Relaxed structures: F-43m InP(100) on Pm-3m KMnF3(100)

2 cells of InP(100) on 1 of KMnF3(100), with [001] along [011]; the film is strained by −0.2% and −0.2% in the plane and +0.3% along its normal. The learned potential PET-MAD placed the film on the substrate, for up to three pairs of terminations. DFT then relaxed up to 6 Å on each side of the interface, with the rest of the substrate held and the rest of the film rigid, and the same atoms of each slab alone.

The interface (30 F, 16 In, 10 K, 10 Mn and 16 P atoms), relaxed in r2SCAN+rVV10:
82
Lattice="5.8731 0 0 0 5.8731 0 0 0 56" pbc="T T F"
F 5.864 0.002 7.308
F 2.938 2.936 7.31
K 2.943 0.005 7.521
K 0 2.938 7.523
F 1.47 1.468 9.313
F 4.404 1.468 9.315
Mn 2.935 2.936 9.256
F 1.469 4.408 9.309
F 4.406 4.405 9.313
Mn 5.872 5.872 9.255
F 0.002 0 11.246
F 2.935 2.936 11.249
K 2.934 0.001 11.299
K 5.871 2.937 11.301
Mn 0 0 13.222
F 1.468 1.468 13.222
F 4.405 1.468 13.222
Mn 2.937 2.937 13.222
F 1.468 4.405 13.222
F 4.405 4.405 13.222
F 0 0 15.299
K 2.937 0 15.299
K 0 2.937 15.299
F 2.937 2.937 15.299
Mn 0 0 17.375
F 1.468 1.468 17.375
F 4.405 1.468 17.375
Mn 2.937 2.937 17.375
F 1.468 4.405 17.375
F 4.405 4.405 17.375
F 0 0 19.452
K 2.937 0 19.452
K 0 2.937 19.452
F 2.937 2.937 19.452
F 1.47 4.419 21.362
F 4.41 4.4 21.395
F 1.476 1.465 21.534
Mn 2.927 2.952 21.513
Mn 0.009 5.867 21.501
F 4.415 1.482 21.551
K 5.862 2.969 23.393
K 3.039 5.854 23.38
F 2.785 3.256 23.56
F 5.81 5.583 23.563
F 1.568 1.281 24.968
F 4.454 1.658 25.156
Mn 5.847 0.219 25.542
Mn 2.728 2.832 25.587
F 4.034 4.673 25.615
F 0.772 3.768 25.827
In 5.06 4.001 27.449
P 0.606 0.058 28.039
P 3.21 2.518 28.076
In 1.953 4.245 29.51
In 4.847 1.234 29.603
P 0.428 2.801 31.011
P 3.349 5.69 31.057
In 1.889 1.309 32.505
In 4.825 4.245 32.505
P 3.357 2.777 33.98
P 0.421 5.714 33.98
In 4.825 1.309 35.456
In 1.889 4.245 35.456
P 0.421 2.777 36.931
P 3.357 5.714 36.931
In 1.889 1.309 38.406
In 4.825 4.245 38.406
P 3.357 2.777 39.882
P 0.421 5.714 39.882
In 4.825 1.309 41.357
In 1.889 4.245 41.357
P 0.421 2.777 42.833
P 3.357 5.714 42.833
In 1.889 1.309 44.308
In 4.825 4.245 44.308
P 3.351 2.774 45.771
P 0.425 5.718 45.773
In 4.825 1.312 47.263
In 1.89 4.245 47.263
P 0.205 2.998 48.82
P 3.575 5.5 48.819
In 1.883 1.306 49.033

The strained slab of F-43m InP(100) alone (16 In and 16 P atoms), relaxed in r2SCAN+rVV10:
32
Lattice="5.8731 0 0 0 5.8731 0 0 0 34.56" pbc="T T F"
In 4.758 4.287 6.593
P 0.564 0.093 6.851
P 3.078 2.608 6.851
In 4.756 1.35 8.417
In 1.82 4.286 8.417
P 0.35 2.82 9.907
P 3.292 5.751 9.908
In 1.82 1.348 11.38
In 4.757 4.284 11.38
P 3.289 2.816 12.856
P 0.352 5.753 12.856
In 4.757 1.348 14.331
In 1.82 4.284 14.331
P 0.352 2.816 15.806
P 3.289 5.753 15.806
In 1.82 1.348 17.282
In 4.757 4.284 17.282
P 3.289 2.816 18.757
P 0.352 5.753 18.757
In 4.757 1.348 20.232
In 1.82 4.284 20.232
P 0.352 2.816 21.708
P 3.289 5.753 21.708
In 1.82 1.348 23.183
In 4.757 4.284 23.183
P 3.283 2.813 24.646
P 0.357 5.757 24.648
In 4.756 1.351 26.138
In 1.822 4.285 26.139
P 0.137 3.037 27.695
P 3.507 5.539 27.694
In 1.815 1.345 27.909

The interface (30 F, 16 In, 10 K, 10 Mn and 16 P atoms), relaxed in r2SCAN+rVV10:
82
Lattice="5.8731 0 0 0 5.8731 0 0 0 56" pbc="T T F"
F 1.468 1.473 7.003
F 4.406 1.469 7.002
F 1.464 4.411 7.003
F 4.401 4.406 7.002
Mn 5.871 0.001 7.055
Mn 2.934 2.937 7.054
K 2.941 0.003 8.942
K 0 2.944 8.945
F 5.87 0 9.013
F 2.935 2.936 9.013
Mn 5.872 -0.001 10.987
F 1.467 1.47 10.984
F 4.403 1.468 10.984
Mn 2.934 2.935 10.988
F 1.468 4.409 10.983
F 4.407 4.403 10.984
F 0 0 12.955
K 2.937 0 12.955
K 0 2.937 12.955
F 2.937 2.937 12.955
Mn 0 0 15.032
F 1.468 1.468 15.032
F 4.405 1.468 15.032
Mn 2.937 2.937 15.032
F 1.468 4.405 15.032
F 4.405 4.405 15.032
F 0 0 17.108
K 2.937 0 17.108
K 0 2.937 17.108
F 2.937 2.937 17.108
Mn 0 0 19.185
F 1.468 1.468 19.185
F 4.405 1.468 19.185
Mn 2.937 2.937 19.185
F 1.468 4.405 19.185
F 4.405 4.405 19.185
F 0.014 0 21.235
K 2.935 0.001 21.215
K 0 2.936 21.216
F 2.926 2.935 21.243
F 4.413 4.423 23.242
Mn 5.871 0.001 23.303
F 1.449 1.46 23.269
F 4.418 1.45 23.253
Mn 2.937 2.935 23.316
F 1.452 4.417 23.288
K 2.918 0.01 25.199
K 5.847 2.958 25.199
F 3 2.906 25.292
F 0 5.864 25.45
In 5.8 0.077 27.718
P 1.592 1.774 28.112
P 4.105 4.287 28.117
In 2.855 0.096 29.673
In 5.788 3.027 29.672
P 1.376 4.507 31.15
P 4.322 1.561 31.153
In 5.785 0.097 32.623
In 2.848 3.033 32.623
P 1.38 1.565 34.098
P 4.316 4.502 34.098
In 2.848 0.097 35.574
In 5.785 3.033 35.574
P 4.316 1.565 37.049
P 1.38 4.502 37.049
In 5.785 0.097 38.524
In 2.848 3.033 38.524
P 1.38 1.565 40
P 4.316 4.502 40
In 2.848 0.097 41.475
In 5.785 3.033 41.475
P 4.316 1.565 42.95
P 1.38 4.502 42.95
In 5.785 0.097 44.426
In 2.848 3.033 44.426
P 1.385 1.569 45.891
P 4.31 4.498 45.889
In 2.85 0.097 47.381
In 5.784 3.036 47.381
P 4.535 1.351 48.937
P 1.165 4.722 48.938
In 2.842 3.03 49.151

The interface (30 F, 16 In, 10 K, 10 Mn and 16 P atoms), relaxed in r2SCAN+rVV10:
82
Lattice="5.8731 0 0 0 5.8731 0 0 0 57.6" pbc="T T F"
F 5.864 0.002 6.772
F 2.938 2.936 6.774
K 2.943 0.005 6.985
K 0 2.938 6.987
Mn 2.935 2.936 8.72
Mn 5.872 5.872 8.719
F 1.47 1.468 8.776
F 4.404 1.468 8.779
F 1.469 4.408 8.773
F 4.406 4.405 8.777
F 0.002 0 10.71
F 2.935 2.936 10.713
K 2.934 0.001 10.763
K 5.871 2.937 10.765
Mn 0 0 12.686
F 1.468 1.468 12.686
F 4.405 1.468 12.686
Mn 2.937 2.937 12.686
F 1.468 4.405 12.686
F 4.405 4.405 12.686
F 0 0 14.763
K 2.937 0 14.763
K 0 2.937 14.763
F 2.937 2.937 14.763
Mn 0 0 16.839
F 1.468 1.468 16.839
F 4.405 1.468 16.839
Mn 2.937 2.937 16.839
F 1.468 4.405 16.839
F 4.405 4.405 16.839
F 0 0 18.916
K 2.937 0 18.916
K 0 2.937 18.916
F 2.937 2.937 18.916
F 4.404 4.409 20.835
F 4.408 1.463 20.985
Mn 2.939 2.938 20.987
F 1.458 4.4 20.983
Mn 5.865 5.864 21.015
F 1.466 1.459 21.056
F 3.126 3.125 23.021
K 5.828 2.966 23.066
F 5.685 5.683 23.105
K 2.969 5.826 23.065
F 1.486 1.483 24.574
F 4.375 1.437 25.009
Mn 2.919 2.917 25.044
F 1.44 4.372 25.01
Mn 5.861 5.859 25.131
F 4.38 4.378 25.297
P 0.824 0.825 27.316
In 4.816 1.414 28.787
In 1.412 4.818 28.787
P 3.165 0.167 30.239
P 0.167 3.165 30.239
In 1.731 1.732 31.694
In 4.655 4.655 31.755
P 0.253 0.254 33.2
P 3.19 3.19 33.2
In 4.658 1.722 34.675
In 1.722 4.659 34.675
P 3.19 0.254 36.15
P 0.253 3.19 36.15
In 1.722 1.722 37.626
In 4.658 4.659 37.626
P 0.253 0.254 39.101
P 3.19 3.19 39.101
In 4.658 1.722 40.577
In 1.722 4.659 40.577
P 3.19 0.254 42.052
P 0.253 3.19 42.052
In 1.722 1.722 43.527
In 4.658 4.659 43.527
P 0.253 0.254 45.003
P 3.19 3.19 45.003
In 4.675 1.706 46.473
In 1.708 4.677 46.478
P 3.192 0.26 47.975
P 0.256 3.187 47.973
In 2.064 2.063 49.39
In 4.33 4.325 49.377
P 3.169 3.236 51.212

The strained slab of F-43m InP(100) alone (16 In and 16 P atoms), relaxed in r2SCAN+rVV10:
32
Lattice="5.8731 0 0 0 5.8731 0 0 0 38.4" pbc="T T F"
P 0.085 0.082 7.095
In 5.02 1.403 8.898
In 1.408 5.016 8.895
P 3.193 0.276 10.325
P 0.282 3.189 10.325
In 1.725 1.72 11.832
In 4.64 4.635 11.808
P 0.249 0.239 13.295
P 3.186 3.176 13.295
In 4.654 1.708 14.77
In 1.718 4.644 14.77
P 3.186 0.239 16.245
P 0.249 3.176 16.245
In 1.718 1.708 17.721
In 4.654 4.644 17.721
P 0.249 0.239 19.196
P 3.186 3.176 19.196
In 4.654 1.708 20.672
In 1.718 4.644 20.672
P 3.186 0.239 22.147
P 0.249 3.176 22.147
In 1.718 1.708 23.622
In 4.654 4.644 23.622
P 0.249 0.239 25.098
P 3.186 3.176 25.098
In 4.671 1.691 26.568
In 1.704 4.663 26.573
P 3.188 0.245 28.071
P 0.252 3.172 28.068
In 2.061 2.048 29.485
In 4.327 4.311 29.472
P 3.165 3.221 31.307
